Relaxed structures from a DFT study of a vacancy of O in BeO (P63mc)

They can include metastable forms and reference structures, such as a clean host or a free molecule. Learned potentials proposed many of the starting structures, and made any amorphous part.

A periodic cell (Be150O149, charge +2), relaxed in r2SCAN:
299
Lattice="13.4541 0 0 -6.727 11.6516 0 0 0 13.1118" pbc="T T T"
Be -0.028 1.498 0.004
Be 2.716 1.498 0.004
Be 5.389 1.552 0.003
Be 8.071 1.554 0.002
Be 10.753 1.552 0.003
Be -1.359 3.877 0.019
Be 4.048 3.877 0.019
Be 6.732 3.877 0.003
Be 9.41 3.877 0.003
Be -2.753 6.219 0.004
Be 5.442 6.22 0.004
Be 8.071 6.216 0.002
Be -4.047 8.55 0.004
Be -1.382 8.595 0.004
Be 1.344 8.559 0.019
Be 4.07 8.595 0.004
Be 6.735 8.55 0.004
Be -5.383 10.864 0.004
Be -2.694 10.874 0.002
Be 0.001 10.883 0.003
Be 2.687 10.883 0.003
Be 5.382 10.874 0.002
Be 1.344 3.49 0.136
Be -0.343 6.411 0.136
Be 3.031 6.411 0.136
O -0.002 1.557 1.647
O 2.69 1.557 1.647
O 1.344 3.882 1.635
O -2.689 6.212 1.647
O -0.003 6.215 1.635
O 2.691 6.215 1.635
O 5.377 6.212 1.647
O 8.071 6.214 1.65
O -1.343 8.543 1.647
O 4.032 8.543 1.647
O -2.692 10.875 1.65
O 5.38 10.875 1.65
O 5.381 1.554 1.651
O 8.071 1.554 1.652
O 10.762 1.554 1.651
O -1.347 3.884 1.657
O 4.035 3.884 1.657
O 6.726 3.884 1.651
O 9.416 3.884 1.651
O -4.037 8.544 1.651
O 1.344 8.545 1.657
O 6.725 8.544 1.651
O -5.383 10.876 1.65
O -0.001 10.875 1.651
O 2.689 10.875 1.651
Be 1.344 0.767 2.195
Be 4.044 0.771 2.193
Be 6.729 0.779 2.19
Be 9.414 0.779 2.19
Be 12.098 0.772 2.193
Be -0.032 3.093 2.218
Be 2.721 3.093 2.218
Be 5.395 3.099 2.194
Be 8.071 3.104 2.19
Be 10.748 3.099 2.194
Be -1.375 5.418 2.218
Be 1.344 5.437 2.183
Be 4.063 5.418 2.218
Be 6.735 5.432 2.193
Be 9.407 5.432 2.193
Be -2.7 7.773 2.195
Be 0.002 7.802 2.218
Be 2.687 7.802 2.218
Be 5.389 7.773 2.195
Be 8.071 7.768 2.191
Be -4.038 10.098 2.191
Be -1.347 10.109 2.193
Be 1.344 10.115 2.194
Be 4.035 10.109 2.193
Be 6.726 10.098 2.191
O 1.344 0.777 3.835
O 4.034 0.777 3.835
O 6.725 0.777 3.837
O 9.417 0.777 3.837
O 12.108 0.778 3.836
O 0 3.109 3.84
O 2.688 3.109 3.841
O 5.38 3.107 3.837
O 8.071 3.108 3.837
O 10.762 3.107 3.837
O -1.345 5.438 3.841
O 1.344 5.438 3.819
O 4.033 5.438 3.841
O 6.725 5.438 3.836
O 9.417 5.438 3.836
O -2.692 7.768 3.835
O -0.001 7.766 3.841
O 2.689 7.766 3.841
O 5.38 7.768 3.835
O 8.071 7.768 3.836
O -4.038 10.098 3.836
O -1.347 10.097 3.835
O 1.344 10.098 3.837
O 4.035 10.097 3.836
O 6.726 10.098 3.836
Be -0.002 1.544 4.377
Be 2.69 1.544 4.377
Be 5.383 1.551 4.375
Be 8.071 1.554 4.374
Be 10.759 1.551 4.375
Be -1.355 3.879 4.38
Be 1.344 3.882 4.378
Be 4.043 3.879 4.38
Be 6.729 3.883 4.375
Be 9.413 3.883 4.375
Be -2.701 6.218 4.377
Be -0.003 6.215 4.378
Be 2.691 6.215 4.378
Be 5.389 6.218 4.377
Be 8.071 6.216 4.374
Be -4.041 8.546 4.374
Be -1.355 8.55 4.377
Be 4.043 8.55 4.377
Be 6.729 8.546 4.374
Be 1.344 8.554 4.38
Be -5.383 10.871 4.374
Be -2.694 10.874 4.374
Be -0.002 10.878 4.375
Be 2.69 10.878 4.375
Be 5.382 10.874 4.374
O -0.001 1.553 6.021
O 2.689 1.553 6.021
O 5.38 1.554 6.023
O 8.071 1.554 6.022
O 10.762 1.554 6.023
O -1.348 3.883 6.022
O 1.344 3.891 6.032
O 4.037 3.883 6.022
O 6.726 3.884 6.023
O 9.416 3.884 6.023
O -2.693 6.215 6.021
O 0.004 6.211 6.032
O 2.684 6.211 6.032
O 5.381 6.215 6.021
O 8.071 6.214 6.022
O -4.038 8.545 6.022
O -1.348 8.545 6.021
O 1.344 8.547 6.022
O 4.036 8.545 6.021
O 6.726 8.545 6.022
O -5.383 10.875 6.022
O -2.692 10.875 6.022
O -0.002 10.875 6.023
O 2.69 10.875 6.023
O 5.38 10.875 6.022
Be -0.01 3.099 6.546
Be 2.699 3.099 6.546
Be -1.359 5.434 6.546
Be 1.344 5.438 6.549
Be 4.047 5.434 6.546
Be -0.004 7.78 6.546
Be 2.692 7.78 6.546
Be 1.344 0.772 6.556
Be 4.038 0.774 6.556
Be 6.727 0.778 6.556
Be 9.415 0.778 6.557
Be 12.104 0.774 6.556
Be 5.387 3.103 6.556
Be 8.071 3.106 6.557
Be 10.755 3.103 6.556
Be 6.73 5.436 6.556
Be 9.412 5.436 6.556
Be -2.696 7.77 6.556
Be 5.384 7.77 6.556
Be 8.071 7.768 6.556
Be -4.038 10.098 6.556
Be -1.348 10.102 6.556
Be 1.344 10.106 6.556
Be 4.036 10.102 6.556
Be 6.726 10.098 6.556
O 1.344 0.777 8.209
O 4.036 0.776 8.208
O 6.726 0.777 8.208
O 9.416 0.777 8.208
O 12.106 0.776 8.208
O -0.007 3.1 8.201
O 2.695 3.1 8.201
O 5.381 3.107 8.208
O 8.071 3.107 8.208
O 10.762 3.107 8.208
O -1.356 5.436 8.201
O 4.044 5.436 8.201
O 6.727 5.438 8.208
O 9.415 5.437 8.208
O -2.693 7.768 8.209
O -0.005 7.777 8.201
O 2.693 7.777 8.201
O 5.381 7.768 8.209
O 8.071 7.768 8.208
O -4.038 10.098 8.208
O -1.347 10.1 8.208
O 1.344 10.099 8.209
O 4.036 10.1 8.208
O 6.726 10.098 8.208
O 1.344 5.438 8.282
Be -0.006 1.539 8.736
Be 2.695 1.539 8.736
Be 5.384 1.551 8.739
Be 8.071 1.554 8.74
Be 10.759 1.551 8.739
Be 1.344 3.817 8.687
Be -1.358 3.878 8.733
Be 4.046 3.878 8.733
Be 6.73 3.882 8.739
Be 9.413 3.882 8.739
Be -2.708 6.218 8.736
Be -0.059 6.248 8.687
Be 2.747 6.248 8.687
Be 5.396 6.218 8.736
Be 8.071 6.216 8.738
Be -4.041 8.547 8.739
Be 6.729 8.547 8.739
Be -1.357 8.557 8.736
Be 1.344 8.557 8.733
Be 4.045 8.557 8.736
Be -5.383 10.871 8.739
Be -2.694 10.874 8.738
Be -0.002 10.879 8.739
Be 2.69 10.879 8.739
Be 5.382 10.874 8.738
Be 1.344 5.438 10.325
O -0.001 1.558 10.395
O 2.689 1.558 10.395
O 5.38 1.555 10.394
O 8.071 1.554 10.393
O 10.762 1.555 10.394
O -1.342 3.887 10.396
O 1.344 3.879 10.381
O 4.03 3.887 10.396
O 6.724 3.884 10.394
O 9.418 3.883 10.394
O -2.688 6.213 10.395
O -0.006 6.217 10.381
O 2.694 6.217 10.381
O 5.376 6.213 10.395
O 8.071 6.214 10.392
O -4.036 8.544 10.394
O -1.343 8.542 10.395
O 1.344 8.539 10.395
O 4.031 8.542 10.395
O 6.725 8.544 10.394
O -5.383 10.876 10.394
O -2.692 10.875 10.392
O 0 10.874 10.394
O 2.688 10.874 10.394
O 5.38 10.875 10.392
Be 1.344 0.771 10.919
Be 4.041 0.773 10.918
Be 6.728 0.779 10.924
Be 9.414 0.778 10.924
Be 12.101 0.773 10.918
Be -0.012 3.102 10.91
Be 2.7 3.102 10.91
Be 5.387 3.103 10.924
Be 8.071 3.104 10.924
Be 10.755 3.103 10.924
Be -1.356 5.431 10.91
Be 4.044 5.431 10.91
Be 6.732 5.434 10.918
Be 9.41 5.434 10.918
Be -2.697 7.771 10.919
Be -0.001 7.779 10.91
Be 2.689 7.779 10.91
Be 5.385 7.771 10.919
Be 8.071 7.768 10.923
Be -4.038 10.098 10.923
Be -1.347 10.106 10.918
Be 1.344 10.106 10.924
Be 4.035 10.106 10.918
Be 6.726 10.098 10.923
O 1.344 0.78 12.582
O 4.041 0.774 12.575
O 6.727 0.778 12.578
O 9.415 0.778 12.578
O 12.101 0.774 12.575
O 0.006 3.113 12.579
O 2.682 3.113 12.579
O 5.373 3.112 12.58
O 8.071 3.106 12.578
O 10.77 3.112 12.58
O -1.339 5.441 12.579
O 4.027 5.441 12.579
O 6.731 5.434 12.575
O 9.411 5.434 12.575
O -2.69 7.766 12.582
O 0 7.759 12.579
O 2.688 7.759 12.579
O 5.378 7.766 12.582
O 8.071 7.767 12.579
O -4.037 10.099 12.579
O -1.346 10.105 12.575
O 1.344 10.089 12.58
O 4.035 10.105 12.575
O 6.725 10.099 12.579

A periodic cell (Be150O149, charge +1, net moment 1 μB), relaxed in r2SCAN:
299
Lattice="13.4541 0 0 -6.727 11.6516 0 0 0 13.1118" pbc="T T T"
Be -0.01 1.529 0.005
Be 2.698 1.529 0.005
Be 5.384 1.553 0.002
Be 8.071 1.554 0.002
Be 10.759 1.553 0.002
Be -1.353 3.88 0.01
Be 4.041 3.88 0.01
Be 6.728 3.882 0.002
Be 9.414 3.882 0.002
Be -2.717 6.219 0.004
Be 5.406 6.219 0.005
Be 8.071 6.215 0.002
Be -4.042 8.547 0.002
Be 6.73 8.547 0.002
Be -1.364 8.564 0.004
Be 1.344 8.552 0.01
Be 4.052 8.564 0.005
Be -5.383 10.87 0.002
Be -2.693 10.874 0.002
Be -0.001 10.878 0.002
Be 2.689 10.878 0.002
Be 5.381 10.874 0.002
Be 1.344 3.725 0.056
Be -0.139 6.294 0.056
Be 2.827 6.294 0.056
O -0.002 1.555 1.65
O 2.69 1.555 1.65
O 1.344 3.882 1.641
O -2.691 6.213 1.65
O -0.003 6.215 1.641
O 2.691 6.215 1.641
O 5.379 6.213 1.65
O -1.345 8.544 1.65
O 4.034 8.544 1.65
O 5.38 1.554 1.651
O 8.071 1.554 1.652
O 10.762 1.554 1.651
O -1.347 3.884 1.653
O 4.035 3.884 1.653
O 6.726 3.884 1.651
O 9.417 3.884 1.651
O 8.071 6.214 1.651
O -4.037 8.544 1.651
O 1.344 8.545 1.653
O 6.725 8.544 1.651
O -5.383 10.875 1.651
O -2.692 10.875 1.651
O -0.001 10.875 1.651
O 2.689 10.875 1.651
O 5.38 10.875 1.651
Be 1.344 0.773 2.191
Be 4.039 0.774 2.19
Be 6.727 0.778 2.188
Be 9.415 0.778 2.188
Be 12.103 0.774 2.19
Be -0.016 3.099 2.199
Be 2.705 3.099 2.199
Be 5.387 3.103 2.19
Be 8.071 3.106 2.188
Be 10.755 3.103 2.19
Be -1.362 5.429 2.199
Be 1.344 5.438 2.177
Be 4.05 5.429 2.199
Be 6.73 5.435 2.19
Be 9.412 5.435 2.19
Be -2.696 7.77 2.19
Be -0.001 7.785 2.199
Be 2.69 7.785 2.199
Be 5.384 7.77 2.191
Be 8.071 7.768 2.189
Be -4.038 10.098 2.189
Be -1.347 10.103 2.19
Be 1.344 10.106 2.19
Be 4.035 10.103 2.19
Be 6.726 10.098 2.189
O 1.344 0.777 3.836
O 4.035 0.777 3.837
O 6.726 0.777 3.837
O 9.417 0.777 3.837
O 12.108 0.777 3.837
O -0.001 3.108 3.836
O 2.689 3.108 3.836
O 5.38 3.107 3.837
O 8.071 3.107 3.837
O 10.762 3.107 3.837
O -1.346 5.438 3.836
O 1.344 5.438 3.823
O 4.034 5.438 3.836
O 6.725 5.438 3.837
O 9.417 5.438 3.837
O -2.692 7.768 3.836
O -0.001 7.767 3.836
O 2.689 7.767 3.836
O 5.38 7.768 3.836
O 8.071 7.768 3.837
O -4.038 10.098 3.837
O -1.347 10.098 3.837
O 1.344 10.098 3.837
O 4.035 10.098 3.837
O 6.726 10.098 3.837
Be -0.002 1.549 4.374
Be 2.69 1.549 4.374
Be 5.381 1.553 4.373
Be 8.071 1.554 4.373
Be 10.761 1.553 4.373
Be -1.35 3.882 4.374
Be 1.344 3.883 4.371
Be 4.039 3.882 4.374
Be 6.727 3.884 4.373
Be 9.415 3.884 4.373
Be -2.696 6.216 4.374
Be -0.002 6.215 4.371
Be 2.69 6.215 4.371
Be 5.384 6.216 4.374
Be 8.071 6.215 4.373
Be -4.039 8.545 4.373
Be -1.35 8.547 4.374
Be 1.344 8.549 4.374
Be 4.038 8.547 4.374
Be 6.727 8.545 4.373
Be -5.383 10.873 4.373
Be -2.693 10.875 4.373
Be -0.002 10.877 4.373
Be 2.69 10.877 4.373
Be 5.381 10.875 4.373
O -0.001 1.554 6.022
O 2.689 1.554 6.022
O 5.38 1.554 6.023
O 8.071 1.554 6.023
O 10.762 1.554 6.023
O -1.347 3.884 6.021
O 1.344 3.886 6.021
O 4.035 3.884 6.021
O 6.726 3.884 6.023
O 9.417 3.884 6.023
O -2.692 6.214 6.022
O 0 6.214 6.021
O 2.688 6.213 6.021
O 5.38 6.214 6.022
O 8.071 6.214 6.023
O -4.037 8.545 6.022
O -1.347 8.545 6.022
O 1.344 8.545 6.021
O 4.035 8.544 6.022
O 6.726 8.545 6.022
O -5.383 10.875 6.022
O -2.692 10.875 6.022
O -0.001 10.875 6.023
O 2.69 10.875 6.023
O 5.38 10.875 6.023
Be 1.344 5.438 6.548
Be 1.344 0.775 6.556
Be 4.036 0.776 6.556
Be 6.726 0.777 6.557
Be 9.416 0.777 6.557
Be 12.106 0.776 6.556
Be -0.004 3.104 6.55
Be 2.693 3.104 6.55
Be 5.383 3.106 6.556
Be 8.071 3.106 6.557
Be 10.759 3.106 6.556
Be -1.351 5.436 6.55
Be 4.039 5.436 6.551
Be 6.727 5.437 6.556
Be 9.415 5.437 6.556
Be -2.694 7.769 6.556
Be -0.002 7.772 6.55
Be 2.691 7.772 6.55
Be 5.382 7.769 6.556
Be 8.071 7.768 6.557
Be -4.038 10.098 6.557
Be -1.347 10.1 6.556
Be 1.344 10.101 6.556
Be 4.035 10.1 6.556
Be 6.726 10.098 6.557
O 1.344 0.777 8.209
O 4.035 0.777 8.208
O 6.726 0.777 8.208
O 9.417 0.777 8.208
O 12.108 0.777 8.208
O -0.002 3.106 8.206
O 2.69 3.106 8.206
O 5.38 3.108 8.208
O 8.071 3.107 8.208
O 10.763 3.108 8.208
O -1.348 5.437 8.206
O 1.344 5.438 8.215
O 4.036 5.438 8.206
O 6.725 5.438 8.208
O 9.417 5.438 8.208
O -2.692 7.768 8.209
O -0.002 7.769 8.206
O 2.69 7.769 8.206
O 5.38 7.768 8.209
O 8.071 7.768 8.208
O -4.038 10.098 8.208
O -1.347 10.098 8.208
O 1.344 10.097 8.208
O 4.035 10.098 8.208
O 6.726 10.098 8.208
Be -0.003 1.548 8.739
Be 2.691 1.548 8.739
Be 5.382 1.553 8.74
Be 8.071 1.554 8.741
Be 10.761 1.553 8.74
Be -1.351 3.881 8.736
Be 1.344 3.867 8.709
Be 4.039 3.882 8.736
Be 6.727 3.883 8.74
Be 9.415 3.883 8.74
Be -2.698 6.216 8.739
Be -0.016 6.223 8.709
Be 2.704 6.223 8.709
Be 5.386 6.216 8.739
Be 8.071 6.215 8.74
Be -4.039 8.546 8.74
Be -1.351 8.548 8.739
Be 1.344 8.55 8.736
Be 4.039 8.548 8.739
Be 6.727 8.545 8.74
Be -5.383 10.873 8.74
Be -2.693 10.875 8.74
Be -0.002 10.877 8.74
Be 2.69 10.877 8.74
Be 5.381 10.874 8.74
O -0.001 1.558 10.395
O 2.689 1.558 10.395
O 5.38 1.554 10.394
O 8.071 1.554 10.393
O 10.762 1.554 10.394
O -1.344 3.885 10.394
O 1.344 3.887 10.393
O 4.032 3.885 10.395
O 6.725 3.884 10.394
O 9.417 3.884 10.394
O -2.688 6.213 10.395
O 0.001 6.213 10.393
O 2.687 6.213 10.393
O 5.376 6.213 10.395
O 8.071 6.214 10.393
O -4.037 8.544 10.394
O -1.344 8.542 10.394
O 1.344 8.542 10.394
O 4.032 8.542 10.395
O 6.725 8.544 10.394
O -5.383 10.876 10.394
O -2.692 10.875 10.393
O -0.001 10.874 10.394
O 2.689 10.874 10.394
O 5.38 10.875 10.393
Be 1.344 5.438 10.697
Be 1.344 0.774 10.924
Be 4.038 0.775 10.924
Be 6.727 0.778 10.926
Be 9.415 0.778 10.926
Be 12.105 0.775 10.924
Be -0.01 3.103 10.92
Be 2.698 3.103 10.92
Be 5.385 3.105 10.926
Be 8.071 3.106 10.926
Be 10.757 3.105 10.926
Be -1.355 5.432 10.92
Be 4.043 5.432 10.92
Be 6.729 5.436 10.924
Be 9.414 5.436 10.924
Be -2.695 7.769 10.924
Be -0.001 7.778 10.92
Be 2.689 7.778 10.92
Be 5.383 7.769 10.924
Be 8.071 7.768 10.926
Be -4.038 10.098 10.926
Be -1.347 10.101 10.924
Be 1.344 10.103 10.926
Be 4.035 10.101 10.924
Be 6.726 10.098 10.926
O 1.344 0.778 12.58
O 4.036 0.777 12.577
O 6.726 0.777 12.578
O 9.416 0.777 12.578
O 12.106 0.777 12.577
O 0.004 3.113 12.578
O 2.684 3.113 12.578
O 5.375 3.11 12.579
O 8.071 3.107 12.578
O 10.767 3.11 12.579
O -1.339 5.439 12.578
O 4.027 5.439 12.578
O 6.726 5.437 12.577
O 9.416 5.437 12.577
O -2.691 7.767 12.58
O 0.001 7.761 12.578
O 2.687 7.761 12.579
O 5.379 7.767 12.58
O 8.071 7.767 12.578
O -4.037 10.098 12.578
O -1.346 10.099 12.577
O 1.344 10.093 12.579
O 4.034 10.099 12.577
O 6.725 10.098 12.578

A periodic cell (Be150O149), relaxed in r2SCAN:
299
Lattice="13.4541 0 0 -6.727 11.6516 0 0 0 13.1118" pbc="T T T"
Be 0.002 1.558 0.001
Be 2.686 1.558 0.001
Be 5.38 1.555 0.001
Be 8.071 1.554 0.001
Be 10.763 1.555 0.001
Be -1.343 3.886 0.001
Be 4.031 3.886 0.001
Be 6.725 3.884 0.001
Be 9.418 3.884 0.001
Be -2.687 6.216 0.001
Be 5.375 6.216 0.002
Be 8.071 6.214 0.001
Be -4.037 8.544 0.001
Be -1.345 8.54 0.001
Be 1.344 8.54 0.001
Be 4.033 8.54 0.002
Be 6.725 8.544 0.001
Be -5.383 10.875 0.001
Be -2.692 10.875 0.001
Be -0.001 10.874 0.001
Be 2.689 10.874 0.001
Be 5.38 10.875 0.001
O 1.344 3.887 1.64
O 0.001 6.213 1.64
O 2.687 6.213 1.64
O -0.001 1.555 1.651
O 2.689 1.555 1.651
O 5.38 1.554 1.652
O 8.071 1.554 1.652
O 10.762 1.554 1.652
O -1.347 3.884 1.651
O 4.035 3.884 1.651
O 6.726 3.884 1.652
O 9.417 3.884 1.652
O -2.691 6.214 1.651
O 5.379 6.214 1.651
O 8.071 6.214 1.651
O -4.037 8.544 1.651
O -1.346 8.544 1.651
O 1.344 8.545 1.651
O 4.034 8.544 1.651
O 6.725 8.544 1.651
O -5.383 10.875 1.651
O -2.692 10.875 1.651
O -0.001 10.875 1.652
O 2.689 10.875 1.652
O 5.38 10.875 1.651
Be 1.344 0.778 2.186
Be 4.035 0.777 2.185
Be 6.726 0.777 2.186
Be 9.417 0.777 2.186
Be 12.107 0.777 2.185
Be -0.001 3.109 2.181
Be 2.689 3.109 2.181
Be 5.38 3.107 2.186
Be 8.071 3.107 2.186
Be 10.762 3.107 2.186
Be -1.345 5.437 2.181
Be 1.344 5.438 2.168
Be 4.033 5.437 2.181
Be 6.725 5.437 2.185
Be 9.417 5.437 2.185
Be -2.692 7.768 2.186
Be 0 7.767 2.181
Be 2.688 7.767 2.181
Be 5.38 7.768 2.186
Be 8.071 7.768 2.186
Be -4.037 10.098 2.186
Be -1.346 10.098 2.185
Be 1.344 10.098 2.186
Be 4.035 10.098 2.185
Be 6.726 10.098 2.186
O 1.344 0.777 3.837
O 4.035 0.777 3.837
O 6.726 0.777 3.837
O 9.417 0.777 3.837
O 12.108 0.777 3.837
O 0 3.108 3.833
O 2.689 3.108 3.833
O 5.38 3.107 3.837
O 8.071 3.107 3.837
O 10.762 3.107 3.837
O -1.346 5.438 3.833
O 1.344 5.438 3.83
O 4.034 5.438 3.833
O 6.725 5.438 3.837
O 9.417 5.438 3.837
O -2.692 7.768 3.837
O -0.001 7.767 3.833
O 2.689 7.767 3.833
O 5.38 7.768 3.837
O 8.071 7.768 3.837
O -4.038 10.098 3.837
O -1.347 10.098 3.837
O 1.344 10.098 3.837
O 4.035 10.098 3.837
O 6.726 10.098 3.837
Be -0.001 1.555 4.37
Be 2.689 1.555 4.37
Be 5.38 1.554 4.371
Be 8.071 1.554 4.371
Be 10.762 1.554 4.371
Be -1.346 3.885 4.369
Be 1.344 3.886 4.367
Be 4.034 3.885 4.369
Be 6.725 3.884 4.371
Be 9.417 3.884 4.371
Be -2.691 6.214 4.37
Be 0 6.213 4.367
Be 2.688 6.213 4.367
Be 5.379 6.214 4.37
Be 8.071 6.214 4.371
Be -4.037 8.545 4.371
Be -1.346 8.544 4.37
Be 1.344 8.543 4.369
Be 4.034 8.544 4.37
Be 6.726 8.545 4.371
Be -5.383 10.875 4.371
Be -2.692 10.875 4.371
Be -0.001 10.875 4.371
Be 2.689 10.875 4.371
Be 5.38 10.875 4.371
O -0.001 1.555 6.022
O 2.689 1.555 6.022
O 5.38 1.554 6.022
O 8.071 1.554 6.022
O 10.762 1.554 6.022
O -1.346 3.884 6.022
O 1.344 3.885 6.02
O 4.034 3.884 6.022
O 6.725 3.884 6.022
O 9.417 3.884 6.022
O -2.691 6.214 6.022
O -0.001 6.214 6.02
O 2.689 6.214 6.02
O 5.379 6.214 6.022
O 8.071 6.214 6.022
O -4.037 8.545 6.022
O -1.346 8.544 6.022
O 1.344 8.544 6.022
O 4.034 8.544 6.022
O 6.725 8.544 6.022
O -5.383 10.875 6.022
O -2.692 10.875 6.022
O -0.001 10.875 6.022
O 2.689 10.875 6.022
O 5.38 10.875 6.022
Be 1.344 0.778 6.557
Be 4.035 0.777 6.557
Be 6.726 0.777 6.557
Be 9.417 0.777 6.557
Be 12.108 0.777 6.557
Be 0 3.108 6.557
Be 2.689 3.108 6.557
Be 5.38 3.108 6.556
Be 8.071 3.107 6.557
Be 10.762 3.108 6.556
Be -1.345 5.438 6.557
Be 1.344 5.438 6.555
Be 4.034 5.438 6.557
Be 6.725 5.438 6.557
Be 9.417 5.438 6.557
Be -2.692 7.768 6.557
Be -0.001 7.767 6.557
Be 2.689 7.767 6.557
Be 5.38 7.768 6.557
Be 8.071 7.768 6.557
Be -4.037 10.098 6.557
Be -1.347 10.098 6.557
Be 1.344 10.098 6.556
Be 4.035 10.098 6.557
Be 6.726 10.098 6.557
O 1.344 0.778 8.208
O 4.034 0.777 8.208
O 6.726 0.777 8.208
O 9.417 0.777 8.208
O 12.108 0.777 8.208
O 0 3.109 8.209
O 2.688 3.109 8.209
O 5.38 3.108 8.207
O 8.071 3.107 8.208
O 10.763 3.108 8.207
O -1.344 5.438 8.209
O 1.344 5.438 8.207
O 4.033 5.438 8.209
O 6.725 5.438 8.208
O 9.417 5.438 8.208
O -2.692 7.768 8.208
O -0.001 7.766 8.209
O 2.689 7.766 8.209
O 5.38 7.768 8.208
O 8.071 7.768 8.208
O -4.038 10.098 8.208
O -1.347 10.097 8.208
O 1.344 10.098 8.207
O 4.035 10.097 8.208
O 6.726 10.098 8.208
Be -0.001 1.555 8.743
Be 2.689 1.555 8.743
Be 5.38 1.554 8.742
Be 8.071 1.554 8.742
Be 10.762 1.554 8.742
Be -1.346 3.884 8.743
Be 1.344 3.888 8.745
Be 4.035 3.884 8.743
Be 6.725 3.884 8.742
Be 9.417 3.884 8.742
Be -2.691 6.214 8.743
Be 0.003 6.212 8.745
Be 2.686 6.212 8.745
Be 5.379 6.214 8.743
Be 8.071 6.214 8.742
Be -4.037 8.544 8.742
Be -1.346 8.544 8.743
Be 1.344 8.544 8.743
Be 4.034 8.544 8.743
Be 6.725 8.544 8.742
Be -5.383 10.875 8.742
Be -2.692 10.875 8.742
Be -0.001 10.875 8.742
Be 2.689 10.875 8.742
Be 5.38 10.875 8.742
O -0.001 1.557 10.394
O 2.689 1.557 10.394
O 5.38 1.554 10.393
O 8.071 1.554 10.393
O 10.762 1.554 10.393
O -1.347 3.884 10.393
O 1.344 3.892 10.404
O 4.035 3.884 10.393
O 6.725 3.884 10.393
O 9.417 3.884 10.393
O -2.689 6.213 10.394
O 0.005 6.21 10.404
O 2.683 6.21 10.404
O 5.377 6.213 10.394
O 8.071 6.214 10.393
O -4.037 8.544 10.393
O -1.345 8.543 10.394
O 1.344 8.545 10.393
O 4.033 8.543 10.394
O 6.725 8.544 10.393
O -5.383 10.876 10.393
O -2.692 10.875 10.393
O -0.001 10.875 10.393
O 2.689 10.875 10.393
O 5.38 10.875 10.393
Be 1.344 0.779 10.927
Be 4.034 0.778 10.928
Be 6.726 0.777 10.927
Be 9.417 0.777 10.927
Be 12.108 0.778 10.928
Be -0.001 3.112 10.93
Be 2.689 3.112 10.93
Be 5.38 3.107 10.928
Be 8.071 3.107 10.927
Be 10.762 3.107 10.928
Be -1.343 5.435 10.93
Be 4.031 5.435 10.93
Be 6.724 5.437 10.928
Be 9.418 5.437 10.928
Be -2.691 7.767 10.927
Be 0.002 7.765 10.93
Be 2.686 7.765 10.93
Be 5.379 7.767 10.927
Be 8.071 7.768 10.927
Be -4.037 10.098 10.927
Be -1.346 10.097 10.928
Be 1.344 10.098 10.927
Be 4.034 10.097 10.928
Be 6.726 10.098 10.927
Be 1.344 5.438 10.968
O 1.344 0.778 12.578
O 4.033 0.779 12.578
O 6.725 0.777 12.578
O 9.417 0.777 12.578
O 12.109 0.779 12.578
O 0.003 3.116 12.578
O 2.685 3.116 12.578
O 5.378 3.108 12.578
O 8.071 3.108 12.578
O 10.764 3.108 12.578
O -1.337 5.437 12.578
O 4.025 5.437 12.578
O 6.723 5.438 12.578
O 9.419 5.438 12.578
O -2.691 7.767 12.578
O 0.004 7.76 12.578
O 2.684 7.76 12.578
O 5.379 7.767 12.578
O 8.071 7.768 12.578
O -4.037 10.098 12.578
O -1.346 10.096 12.578
O 1.344 10.096 12.578
O 4.034 10.096 12.578
O 6.726 10.098 12.578
Be 1.344 3.923 13.096
Be 0.032 6.195 13.096
Be 2.656 6.195 13.096
